Relaxed structures: Fm-3m NdS(100) on Im-3 IrP3(100)

4 cells of NdS(100) on 1 of IrP3(100), with [01-1] along [001]; the film is strained by −1.1% and −1.1% in the plane and +0.4% along its normal. The learned potential PET-MAD placed the film on the substrate, for up to three pairs of terminations. DFT then relaxed up to 6 Å on each side of the interface, with the rest of the substrate held and the rest of the film rigid, and the same atoms of each slab alone.

The interface (24 Ir, 20 Nd, 72 P and 20 S atoms), relaxed in r2SCAN+rVV10:
136
Lattice="8.0195 0 0 0 8.0195 0 0 0 51.2" pbc="T T F"
P 8.014 2.872 6.825
P 8.017 5.144 6.82
P 2.932 0 7.487
P 5.08 0.001 7.487
P 4.004 2.99 7.736
P 4.005 5.03 7.739
Ir 1.95 2.015 8.258
Ir 6.06 2.014 8.26
Ir 1.949 6.005 8.258
Ir 6.061 6.006 8.26
P 8.017 1.093 9.094
P 1.126 4.01 9.129
P 6.882 4.009 9.129
P 8.016 6.927 9.09
P 2.884 1.181 10.2
P 5.126 1.181 10.202
P 2.885 6.838 10.201
P 5.126 6.838 10.203
P 0.001 1.115 11.418
P 1.169 4.01 11.352
P 6.849 4.011 11.352
P 0 6.907 11.419
Ir 2.005 2.005 12.222
Ir 6.015 2.005 12.222
Ir 2.005 6.015 12.222
Ir 6.015 6.015 12.222
P 2.841 0 13.112
P 5.178 0 13.112
P 4.01 2.895 13.059
P 4.01 5.125 13.059
P 1.115 2.841 14.227
P 6.904 2.841 14.227
P 1.115 5.178 14.227
P 6.904 5.178 14.227
P 2.841 0 15.342
P 5.178 0 15.342
P 4.01 2.895 15.396
P 4.01 5.125 15.396
Ir 2.005 2.005 16.232
Ir 6.015 2.005 16.232
Ir 2.005 6.015 16.232
Ir 6.015 6.015 16.232
P 0 1.115 17.069
P 1.169 4.01 17.122
P 6.851 4.01 17.122
P 0 6.904 17.069
P 2.895 1.169 18.237
P 5.125 1.169 18.237
P 2.895 6.851 18.237
P 5.125 6.851 18.237
P 0 1.115 19.406
P 1.169 4.01 19.352
P 6.851 4.01 19.352
P 0 6.904 19.406
Ir 2.005 2.005 20.242
Ir 6.015 2.005 20.242
Ir 2.005 6.015 20.242
Ir 6.015 6.015 20.242
P 2.841 0 21.132
P 5.178 0 21.132
P 4.01 2.895 21.078
P 4.01 5.125 21.078
P 1.115 2.841 22.247
P 6.904 2.841 22.247
P 1.115 5.178 22.247
P 6.904 5.178 22.247
P 2.841 0 23.362
P 5.178 0 23.362
P 4.01 2.895 23.415
P 4.01 5.125 23.415
Ir 2.005 2.005 24.252
Ir 6.015 2.005 24.252
Ir 2.005 6.015 24.252
Ir 6.015 6.015 24.252
P 0 1.113 25.037
P 0 6.907 25.037
P 1.17 4.01 25.112
P 6.849 4.01 25.112
P 2.892 1.178 26.306
P 5.128 1.178 26.307
P 2.891 6.842 26.306
P 5.128 6.842 26.306
P 0 1.098 27.338
P 1.175 4.01 27.328
P 6.846 4.011 27.328
P 0 6.922 27.339
Ir 1.917 2.012 28.253
Ir 6.103 2.013 28.253
Ir 1.917 6.007 28.253
Ir 6.102 6.008 28.253
P 4.01 2.891 29.232
P 4.01 5.128 29.232
P 2.824 0 29.316
P 5.196 0.001 29.316
P 0 2.817 29.645
P 0 5.203 29.644
Nd 2.088 1.972 31.475
Nd 5.931 1.972 31.476
Nd 2.088 6.048 31.474
Nd 5.931 6.048 31.475
S 0 0 32.318
S 4.009 4.01 32.532
S 4.01 0 32.578
S 8.018 4.009 32.605
Nd 8.019 8.018 35.219
S 2.003 1.996 35.252
S 6.014 1.996 35.252
Nd 4.009 4.009 35.314
Nd 8.018 4.009 35.304
S 2.003 6.021 35.252
S 6.014 6.021 35.252
Nd 4.009 8.018 35.336
Nd 2.004 2.003 38.171
Nd 6.014 2.003 38.171
S 4.009 4.008 38.171
S 8.018 4.008 38.171
Nd 2.004 6.013 38.171
Nd 6.014 6.013 38.171
S 4.009 8.018 38.171
S 8.018 8.018 38.171
Nd 0 0.004 41.134
Nd 4.01 0.004 41.134
S 2.004 2.01 41.119
S 6.014 2.01 41.119
Nd 0 4.014 41.134
Nd 4.01 4.014 41.134
S 2.004 6.02 41.119
S 6.014 6.02 41.119
Nd 2.004 2.011 43.958
Nd 6.014 2.011 43.958
Nd 2.004 6.021 43.958
Nd 6.014 6.021 43.958
S 0 0.007 44.224
S 4.01 0.007 44.224
S 0 4.016 44.224
S 4.01 4.016 44.224

The strained slab of Fm-3m NdS(100) alone (20 Nd and 20 S atoms), relaxed in r2SCAN+rVV10:
40
Lattice="8.0195 0 0 0 8.0195 0 0 0 25.6" pbc="T T F"
S 4.008 4.005 6.92
S 8.017 4.005 6.92
S 4.008 8.015 6.92
S 8.017 8.015 6.92
Nd 2.003 2.001 7.284
Nd 6.012 2.001 7.284
Nd 2.003 6.01 7.284
Nd 6.012 6.01 7.284
Nd 4.008 4.004 9.925
Nd 8.018 4.004 9.925
Nd 4.008 8.014 9.926
Nd 8.018 8.014 9.925
S 2.003 1.999 9.996
S 6.013 1.999 9.996
S 2.003 6.009 9.996
S 6.013 6.009 9.996
Nd 2.004 1.997 12.805
Nd 6.014 1.997 12.805
S 4.009 4.002 12.805
S 8.019 4.002 12.805
Nd 2.004 6.007 12.805
Nd 6.014 6.007 12.805
S 4.009 8.012 12.805
S 8.019 8.012 12.805
S 2.004 2.004 15.753
S 6.014 2.004 15.753
Nd 0 4.008 15.768
Nd 4.01 4.008 15.768
S 2.004 6.013 15.753
S 6.014 6.013 15.753
Nd 0 8.017 15.768
Nd 4.01 8.017 15.768
Nd 2.005 2.005 18.592
Nd 6.014 2.005 18.592
Nd 2.005 6.014 18.592
Nd 6.014 6.014 18.592
S 0.001 0 18.858
S 4.01 0 18.858
S 0.001 4.01 18.858
S 4.01 4.01 18.858
